Relaxed surfaces of Zn3TeS2 (Cc)

Miller indices refer to the conventional cell with roughly a = 7.0 Å, b = 12.1 Å, c = 7.0 Å, beta = 109.3°. A slab's termination, or an adsorbate's site, needn't be the most stable one. Unless it was free, the lattice is the bulk crystal's, which may come from another functional.

A (010) slab with H added as an adsorbate (1 H, 8 S, 4 Te and 12 Zn atoms, net moment 1 μB), relaxed in r2SCAN with the first 12 atoms held:
25
Lattice="6.8827 0 0 -2.2839 6.5019 0 0 0 24.2606" pbc="T T F"
Te -0.025 2.655 5.631
S 2.332 5.829 5.866
Zn 6.599 0.238 6.42
Zn 2.161 3.669 6.518
Zn 3.419 0.197 7.65
S -1.05 5.812 7.849
Zn -1.101 3.41 7.911
S 3.531 2.552 7.982
Zn 0.188 0.241 9.73
S 0.083 2.575 9.834
Te 2.358 5.824 9.827
Zn 2.38 3.203 9.961
Zn -1.05 3.207 11.81
S 3.535 2.571 11.922
Te -1.085 5.82 11.93
Zn 3.626 0.234 12.036
S 0.092 2.545 13.771
Zn 2.337 3.413 13.798
S 2.376 5.811 13.933
Zn -0.021 0.178 14.101
Zn 3.098 0.185 15.351
Zn -1.051 3.546 15.536
S -1.161 5.777 15.897
Te 3.277 2.613 16.158
H 5.764 2.467 16.725

A (010) slab with H added as an adsorbate (1 H, 8 S, 4 Te and 12 Zn atoms, net moment 1 μB), relaxed in r2SCAN with the first 12 atoms held:
25
Lattice="6.8827 0 0 -2.2839 6.5019 0 0 0 24.2606" pbc="T T F"
Te -0.025 2.655 5.631
S 2.332 5.829 5.866
Zn 6.599 0.238 6.42
Zn 2.161 3.669 6.518
Zn 3.419 0.197 7.65
S -1.05 5.812 7.849
Zn -1.101 3.41 7.911
S 3.531 2.552 7.982
Zn 0.188 0.241 9.73
S 0.083 2.575 9.834
Te 2.358 5.824 9.827
Zn 2.38 3.203 9.961
Zn -1.056 3.207 11.802
S 3.532 2.563 11.919
Te -1.08 5.826 11.929
Zn 3.629 0.227 12.049
S 0.092 2.567 13.792
Zn 2.345 3.414 13.798
S 2.399 5.813 13.914
Zn -0.004 0.202 14.103
Zn -1.243 3.74 15.245
Zn 3.348 0.088 15.651
S -1.073 5.891 15.89
Te 3.425 2.784 16.146
H 4.295 0.472 16.9

A (010) slab with H added as an adsorbate (1 H, 8 S, 4 Te and 12 Zn atoms, net moment 1 μB), relaxed in r2SCAN with the first 12 atoms held:
25
Lattice="6.8827 0 0 -2.2839 6.5019 0 0 0 24.2606" pbc="T T F"
Te -0.025 2.655 5.631
S 2.332 5.829 5.866
Zn 6.599 0.238 6.42
Zn 2.161 3.669 6.518
Zn 3.419 0.197 7.65
S -1.05 5.812 7.849
Zn -1.101 3.41 7.911
S 3.531 2.552 7.982
Zn 0.188 0.241 9.73
S 0.083 2.575 9.834
Te 2.358 5.824 9.827
Zn 2.38 3.203 9.961
Zn -1.059 3.187 11.809
S 3.55 2.6 11.893
Te -0.945 5.832 11.906
Zn 3.777 0.308 12.13
S 0.158 2.306 13.526
Zn 2.264 3.341 13.821
S 2.481 5.754 13.96
Zn 6.606 0.254 15.141
Zn 3.053 0.001 15.321
Zn 5.698 2.892 15.419
S -0.988 5.217 15.785
Te 3.198 2.443 16.056
H 6.335 1.447 16.264

A (010) slab with H added as an adsorbate (1 H, 8 S, 4 Te and 12 Zn atoms), relaxed in r2SCAN with the first 12 atoms held:
25
Lattice="6.8827 0 0 -2.2839 6.5019 0 0 0 24.2606" pbc="T T F"
Te -0.025 2.655 5.631
S 2.332 5.829 5.866
Zn 6.599 0.238 6.42
Zn 2.161 3.669 6.518
Zn 3.419 0.197 7.65
S -1.05 5.812 7.849
Zn -1.101 3.41 7.911
S 3.531 2.552 7.982
Zn 0.188 0.241 9.73
S 0.083 2.575 9.834
Te 2.358 5.824 9.827
Zn 2.38 3.203 9.961
Zn -1.07 3.193 11.792
S 3.52 2.578 11.943
Te -1.046 5.81 11.908
Zn 3.654 0.25 12.062
S 0.09 2.543 13.781
Zn 6.773 0.196 13.949
Zn 2.385 3.412 13.888
S 2.358 5.812 13.929
Zn 5.531 3.539 15.238
S -0.926 5.796 15.643
Zn 3.85 0.049 16.096
Te 3.37 2.726 16.241
H -1.633 5.917 16.782

A (010) slab with H added as an adsorbate (1 H, 8 S, 4 Te and 12 Zn atoms, net moment 1 μB), relaxed in r2SCAN with the first 12 atoms held:
25
Lattice="6.8827 0 0 -2.2839 6.5019 0 0 0 24.2606" pbc="T T F"
Te -0.025 2.655 5.631
S 2.332 5.829 5.866
Zn 6.599 0.238 6.42
Zn 2.161 3.669 6.518
Zn 3.419 0.197 7.65
S -1.05 5.812 7.849
Zn -1.101 3.41 7.911
S 3.531 2.552 7.982
Zn 0.188 0.241 9.73
S 0.083 2.575 9.834
Te 2.358 5.824 9.827
Zn 2.38 3.203 9.961
Zn -1.101 3.193 11.778
S 3.51 2.56 11.921
Te -1.056 5.805 11.928
Zn 3.677 0.221 12.074
S 0.081 2.587 13.727
Zn 2.351 3.462 13.82
S 2.394 5.834 13.986
Zn 0.087 0.241 14.094
Zn 2.8 0.041 15.306
Zn 5.685 3.296 15.482
Te 3.317 2.526 16.086
S -0.017 4.781 16.82
H -1.097 5.372 17.359

A (010) slab (8 S, 4 Te and 12 Zn atoms), relaxed in r2SCAN:
24
Lattice="6.9196 0 0 -2.2903 6.5412 0 0 0 24.3197" pbc="T T F"
Te -0.014 2.664 6.94
S 2.355 5.86 7.171
Zn 6.63 0.239 7.72
Zn 2.176 3.695 7.816
Zn 3.433 0.199 8.945
S -1.049 5.846 9.137
Zn -1.109 3.436 9.204
S 3.554 2.566 9.267
Zn 0.185 0.247 11.012
S 0.087 2.589 11.12
Te 2.381 5.858 11.113
Zn 2.391 3.225 11.24
Zn -1.069 3.225 13.079
S 3.546 2.589 13.199
Te -1.078 5.858 13.207
Zn 3.645 0.247 13.308
S 0.094 2.566 15.053
Zn 2.35 3.436 15.115
S 2.411 5.846 15.183
Zn -0.027 0.199 15.375
Zn -1.284 3.695 16.504
Zn 3.17 0.239 16.6
S -1.105 5.86 17.149
Te 3.446 2.664 17.38

A (101) slab (24 S, 12 Te and 36 Zn atoms), relaxed in r2SCAN with the first 24 atoms held:
72
Lattice="11.2964 0 0 0 12.0186 0 0 0 24.5823" pbc="T T F"
Zn 11.289 6.989 11.137
Zn 5.641 11.039 11.137
Te 1.306 1.03 11.281
S 6.961 0.997 11.287
Zn 5.451 2.834 11.29
Zn 11.099 3.176 11.29
S 1.313 5.012 11.287
Te 6.954 4.979 11.281
S 1.328 8.934 11.284
S 6.976 9.094 11.284
Zn 5.568 7.219 11.442
Zn 11.216 10.809 11.442
Zn 8.462 0.979 13.14
Zn 2.813 5.03 13.14
S 9.797 2.924 13.288
S 4.149 3.085 13.288
S 4.134 7.006 13.291
Te 9.775 7.04 13.285
Zn 2.623 8.843 13.294
Zn 8.272 9.185 13.294
Te 4.127 10.988 13.285
S 9.782 11.022 13.291
Zn 2.741 1.21 13.446
Zn 8.389 4.8 13.446
Te 7.006 1.042 7.008
Te 1.357 4.967 7.008
S 1.433 1.012 7.256
S 7.081 4.997 7.256
S 7.049 8.947 7.329
S 1.401 9.081 7.329
Zn 6.084 6.958 7.733
Zn 0.436 11.07 7.733
Zn 0.265 7.169 7.812
Zn 5.913 10.859 7.812
Zn 0.209 2.831 7.869
Zn 5.857 3.178 7.869
Zn 2.848 0.982 9.102
Zn 8.497 5.027 9.102
Zn 8.271 1.19 9.319
S 4.111 2.957 9.349
S 9.759 3.052 9.349
Zn 2.623 4.819 9.319
Te 4.078 7.014 9.315
S 9.799 7.004 9.282
Zn 8.284 8.843 9.293
Zn 2.635 9.185 9.293
S 4.151 11.024 9.282
Te 9.727 11.014 9.315
Zn 5.569 7.001 15.232
S 6.919 8.977 15.221
S 1.271 9.051 15.221
Zn 11.217 11.027 15.232
S 1.259 1 15.271
Te 6.963 0.998 15.285
Zn 11.101 2.873 15.285
Zn 5.453 3.137 15.285
Te 1.315 5.011 15.285
S 6.907 5.009 15.271
Zn 11.166 7.179 15.517
Zn 5.518 10.849 15.517
Zn 3.088 0.986 16.676
Zn 8.736 5.024 16.676
Zn 8.647 8.9 16.724
Zn 2.999 9.128 16.724
Zn 8.899 1.128 16.941
Zn 3.25 4.882 16.941
S 4.221 2.878 17.242
S 9.87 3.131 17.242
S 9.706 6.984 17.304
S 4.058 11.044 17.304
Te 4.357 7.099 17.583
Te 10.005 10.929 17.583

A (33-1) slab (24 S, 12 Te and 36 Zn atoms), relaxed in r2SCAN with the first 24 atoms held:
72
Lattice="6.9369 0 0 -0.0352 19.5925 0 0 0 24.5852" pbc="T T F"
Zn 6.623 3.27 11.144
Zn 1.956 6.344 11.133
S 4.415 2.4 11.298
S 6.649 5.659 11.272
Te 2.071 8.939 11.284
Zn 4.623 9.61 11.34
Te 4.427 12.205 11.313
Zn 6.901 13.067 11.314
S 2.081 18.727 11.302
Zn 4.323 0.021 11.429
S 6.771 15.455 11.352
Zn 2.02 16.348 11.451
Zn 5.445 16.338 13.145
Zn 0.779 19.412 13.134
Te 0.929 2.415 13.285
Zn 3.481 3.085 13.342
Te 3.285 5.68 13.314
Zn 5.759 6.542 13.316
S 0.939 12.202 13.304
S 3.238 15.468 13.299
S 5.471 18.727 13.273
S 5.628 8.931 13.354
Zn 3.146 13.089 13.431
Zn 0.878 9.823 13.453
Te 4.263 2.524 7.019
Te 6.725 5.806 7.072
S 4.435 12.115 7.283
S 6.627 15.385 7.301
S 1.844 18.806 7.277
S 2.175 9.029 7.351
Zn 3.917 0.08 7.663
Zn 1.569 16.599 7.713
Zn 6.568 3.353 7.804
Zn 1.983 6.838 7.897
Zn 6.356 13.196 7.873
Zn 4.148 9.965 7.953
Zn 0.875 9.815 9.118
Zn 3.15 12.84 9.066
Zn 1.105 0.039 9.318
Zn 3.248 3.263 9.348
S 3.312 5.654 9.349
Zn 5.552 6.508 9.334
S 5.629 8.893 9.342
S 0.905 12.176 9.298
Te 3.216 15.431 9.291
Zn 5.753 16.094 9.318
Te 5.565 18.707 9.337
S 1.012 2.426 9.377
S 4.395 12.132 15.208
Zn 4.609 0.038 15.311
S 4.501 2.405 15.329
S 6.728 5.691 15.293
S 2.088 8.907 15.268
Zn 4.341 9.726 15.253
Zn 6.661 12.838 15.261
Te 6.736 15.453 15.251
Te 2.12 18.742 15.302
Zn 2.32 16.148 15.372
Zn 6.68 3.328 15.464
Zn 2.006 6.524 15.474
Zn 2.885 3.396 16.659
Zn 5.128 6.532 16.709
Zn 0.732 9.856 16.832
Zn 3.163 13.278 16.766
Zn 0.53 0.35 16.887
Zn 5.207 16.704 16.882
S 0.886 2.543 17.327
S 3.153 5.577 17.259
S 3.346 15.474 17.323
S 5.464 18.913 17.331
Te 5.381 8.937 17.547
Te 0.928 12.286 17.567

A (001) slab (8 S, 4 Te and 12 Zn atoms), relaxed in r2SCAN with the first 6 atoms held:
24
Lattice="6.9306 0 0 3.4653 6.0093 0 0 0 27.3371" pbc="T T F"
Zn 4.644 0.979 13.661
Zn 8.353 3.176 13.676
Zn 4.88 4.8 13.868
Te 7.121 1.03 14.538
S 7.119 5.012 14.547
S 3.64 2.924 14.553
Te 2.544 1.113 7.822
Zn 6.926 0.886 7.987
Zn 7.089 4.798 8.001
S 5.888 2.888 8.226
S 9.349 4.9 8.211
Zn 2.603 1.242 10.418
Zn 6.029 2.832 10.5
Zn 9.23 5.002 10.483
Te 4.82 5.026 11.327
S 4.768 0.999 11.366
S 8.271 3.039 11.378
Zn 7.001 5.033 16.779
Zn 3.69 2.939 16.86
Zn 7.162 1.087 17.091
S 5.926 3.114 17.763
S 2.525 0.904 17.858
Te 9.388 4.93 18.26
Zn 4.988 5.005 18.655

A (010) slab (12 S, 6 Te and 18 Zn atoms), relaxed in r2SCAN with the first 16 atoms held:
36
Lattice="6.9196 0 0 -2.2903 6.5412 0 0 0 30.3291" pbc="T T F"
S 0.018 2.629 11.163
Zn 2.314 3.271 11.18
Zn -1.146 3.271 13.139
S 3.477 2.629 13.157
Te -1.136 5.898 13.19
Zn 3.577 0.291 13.37
Zn 2.248 3.506 14.993
S 0.028 2.618 15.084
S 2.343 5.888 15.245
Zn -0.067 0.235 15.336
Zn -1.028 3.562 16.96
Te 3.469 2.628 17.139
Zn 3.459 0 17.19
S -1.128 5.899 17.172
Zn -0.001 0 19.149
S 2.332 5.899 19.166
Te -0.082 2.708 6.955
S 2.29 5.908 7.183
Zn 6.569 0.28 7.729
Zn 2.113 3.74 7.806
Zn 3.371 0.237 8.964
S 3.497 2.607 9.244
Zn -1.157 3.471 9.236
S -1.114 5.887 9.152
Zn 0.103 0.297 11.01
Te 2.307 5.905 11.143
Te -0.008 2.634 19.186
Zn 2.418 3.567 19.319
Zn 3.448 0.201 21.093
S -1.108 5.878 21.085
S 3.491 2.616 21.177
Zn 5.685 3.508 21.365
Zn 6.718 0.469 22.523
Zn 1.964 3.551 22.6
S -0.025 2.637 23.146
Te 2.233 5.979 23.374
